Relaxed structures: P-3m1 PtSe2(0001) on P63mc AlN(0001)A

3 cells of PtSe2(0001) on 4 of AlN(0001)A, with [01-10] along [11-20]; the film is strained by −4.0% and −4.0% in the plane and +6.4% along its normal. The learned potential PET-MAD placed the film on the substrate, for up to three pairs of terminations. DFT then relaxed up to 6 Å on each side of the interface, with the rest of the substrate held and the rest of the film rigid, and the same atoms of each slab alone.

The interface (36 Al, 36 N, 9 Pt and 18 Se atoms), relaxed in r2SCAN+rVV10:
99
Lattice="6.2031 0 0 -3.1016 5.3721 0 0 0 50.4" pbc="T T F"
N 1.55 0.866 6.613
N -0.026 3.592 6.613
N 3.122 3.594 6.61
Al 0.213 1.912 7.146
Al 2.885 1.915 7.145
Al 1.548 4.227 7.145
Al -1.552 4.475 7.06
N -0.023 1.776 9
N 3.123 1.777 8.999
N -1.551 4.476 9.028
N 1.55 4.501 8.999
Al 1.55 0.866 9.574
Al 4.651 0.894 9.6
Al -0.026 3.595 9.574
Al 3.126 3.595 9.574
N 1.551 0.895 11.471
N 4.652 0.895 11.471
N 0 3.581 11.471
N 3.102 3.581 11.471
Al 0 1.791 12.06
Al 3.102 1.791 12.06
Al -1.551 4.477 12.06
Al 1.551 4.477 12.06
N 0 1.791 13.957
N 3.102 1.791 13.957
N -1.551 4.477 13.957
N 1.551 4.477 13.957
Al 1.551 0.895 14.546
Al 4.652 0.895 14.546
Al 0 3.581 14.546
Al 3.102 3.581 14.546
N 1.551 0.895 16.443
N 4.652 0.895 16.443
N 0 3.581 16.443
N 3.102 3.581 16.443
Al 0 1.791 17.032
Al 3.102 1.791 17.032
Al -1.551 4.477 17.032
Al 1.551 4.477 17.032
N 0 1.791 18.929
N 3.102 1.791 18.929
N -1.551 4.477 18.929
N 1.551 4.477 18.929
Al 1.551 0.895 19.517
Al 4.652 0.895 19.517
Al 0 3.581 19.517
Al 3.102 3.581 19.517
N 1.551 0.895 21.415
N 4.652 0.895 21.415
N 0 3.581 21.415
N 3.102 3.581 21.415
Al 0 1.791 22.003
Al 3.102 1.791 22.003
Al -1.551 4.477 22.003
Al 1.551 4.477 22.003
N 0.011 1.78 23.918
N 3.086 1.778 23.916
N -1.553 4.486 23.918
N 1.556 4.477 23.872
Al 0.012 3.584 24.447
Al 4.648 0.886 24.462
Al 3.094 3.576 24.461
Al 1.55 0.89 24.579
N 4.645 0.86 26.341
N 0.043 3.6 26.316
N 3.07 3.579 26.34
N 1.543 0.881 26.611
Al 1.556 4.472 26.899
Al -0.114 1.859 27.022
Al -1.545 4.329 27.01
Al 3.212 1.846 27.078
N -1.497 2.707 28.239
Se 1.749 4.585 29.424
Se 1.797 1.128 29.809
Se -1.321 2.813 30.033
Pt -0.245 4.708 31.127
Pt 2.812 2.863 31.237
Pt -0.224 1.038 31.251
Se 3.946 0.981 32.619
Se -2.306 4.634 32.601
Se 0.804 3.07 32.658
Se 1.902 1.145 35.664
Se -1.2 2.935 35.664
Se 1.902 4.726 35.664
Pt -0.167 1.145 37.062
Pt 2.934 2.936 37.062
Pt -0.167 4.727 37.062
Se 3.968 1.146 38.459
Se 0.866 2.937 38.459
Se -2.236 4.728 38.459
Se 1.906 1.144 41.302
Se -1.196 2.935 41.302
Se 1.906 4.725 41.302
Pt -0.161 1.145 42.681
Pt 2.941 2.936 42.681
Pt -0.161 4.727 42.681
Se 3.974 1.146 44.083
Se 0.873 2.937 44.083
Se -2.229 4.727 44.083

The strained slab of P-3m1 PtSe2(0001) alone (9 Pt and 18 Se atoms), relaxed in r2SCAN+rVV10:
27
Lattice="6.2031 0 0 -3.1016 5.3721 0 0 0 28" pbc="T T F"
Se 1.831 1.04 6.943
Se -1.271 2.831 6.943
Se 1.831 4.622 6.943
Pt -0.237 1.041 8.332
Pt 2.865 2.832 8.332
Pt -0.237 4.622 8.332
Se 3.899 1.04 9.705
Se 0.797 2.831 9.705
Se -2.304 4.622 9.705
Se 1.827 1.043 12.604
Se -1.274 2.833 12.604
Se 1.827 4.624 12.604
Pt -0.241 1.044 14.002
Pt 2.86 2.834 14.002
Pt -0.241 4.625 14.002
Se 3.893 1.044 15.399
Se 0.792 2.835 15.399
Se -2.31 4.626 15.399
Se 1.832 1.042 18.242
Se -1.27 2.833 18.242
Se 1.832 4.623 18.242
Pt -0.235 1.044 19.621
Pt 2.867 2.834 19.621
Pt -0.235 4.625 19.621
Se 3.9 1.044 21.023
Se 0.799 2.835 21.023
Se -2.303 4.625 21.023

The interface (36 Al, 36 N, 9 Pt and 18 Se atoms), relaxed in r2SCAN+rVV10:
99
Lattice="6.2031 0 0 -3.1016 5.3721 0 0 0 51.2" pbc="T T F"
Al 4.652 2.683 6.665
N 4.652 1.018 7.506
N -0.111 3.517 7.509
N 3.21 3.516 7.509
N 1.548 0.893 7.751
Al 1.549 4.474 7.908
Al 0.085 1.739 8.267
Al 3.015 1.738 8.266
Al -1.552 4.575 8.266
N 1.549 4.475 9.924
N -0.009 1.795 10.13
N 3.11 1.794 10.13
N -1.552 4.465 10.13
Al 1.55 0.893 10.683
Al 4.651 0.88 10.666
Al 0.01 3.589 10.666
Al 3.088 3.586 10.664
N 1.551 0.895 12.56
N 4.652 0.895 12.56
N 0 3.581 12.56
N 3.102 3.581 12.56
Al 0 1.791 13.149
Al 3.102 1.791 13.149
Al -1.551 4.477 13.149
Al 1.551 4.477 13.149
N 0 1.791 15.046
N 3.102 1.791 15.046
N -1.551 4.477 15.046
N 1.551 4.477 15.046
Al 1.551 0.895 15.634
Al 4.652 0.895 15.634
Al 0 3.581 15.634
Al 3.102 3.581 15.634
N 1.551 0.895 17.532
N 4.652 0.895 17.532
N 0 3.581 17.532
N 3.102 3.581 17.532
Al 0 1.791 18.12
Al 3.102 1.791 18.12
Al -1.551 4.477 18.12
Al 1.551 4.477 18.12
N 0 1.791 20.018
N 3.102 1.791 20.018
N -1.551 4.477 20.018
N 1.551 4.477 20.018
Al 1.551 0.895 20.606
Al 4.652 0.895 20.606
Al 0 3.581 20.606
Al 3.102 3.581 20.606
N 1.551 0.895 22.504
N 4.652 0.895 22.504
N 0 3.581 22.504
N 3.102 3.581 22.504
Al -0.001 1.795 23.103
Al 3.106 1.79 23.103
Al -1.554 4.473 23.103
Al 1.551 4.477 23.097
N 0.01 1.807 25
N 3.109 1.776 25
N -1.57 4.479 25.001
N 1.55 4.478 24.972
Al 1.55 0.897 25.53
Al 4.675 0.868 25.616
Al 0.013 3.618 25.616
Al 3.063 3.577 25.618
N 1.55 0.898 27.495
N 4.717 0.966 27.476
N 3.124 3.494 27.477
N -0.092 3.607 27.476
Al 3.151 1.744 27.852
Al 0.019 1.862 27.855
Al -1.623 4.46 27.852
Se 3.546 0.956 30.475
Se 0.51 2.618 30.473
Se -2.513 4.531 30.474
Pt 1.549 4.493 31.795
Pt 1.549 0.913 31.936
Pt -1.553 2.703 31.873
Se 5.64 0.884 33.249
Se 2.581 2.759 33.25
Se -0.471 4.471 33.25
Se 3.619 0.915 36.179
Se 0.517 2.706 36.179
Se -2.584 4.497 36.179
Pt 1.55 0.916 37.576
Pt -1.552 2.707 37.576
Pt 1.55 4.497 37.576
Se -0.518 0.917 38.973
Se 2.583 2.707 38.973
Se -0.518 4.498 38.973
Se 3.623 0.914 41.816
Se 0.521 2.705 41.816
Se -2.58 4.496 41.816
Pt 1.556 0.916 43.195
Pt -1.545 2.707 43.195
Pt 1.556 4.497 43.195
Se -0.512 0.916 44.597
Se 2.59 2.707 44.597
Se -0.512 4.498 44.597
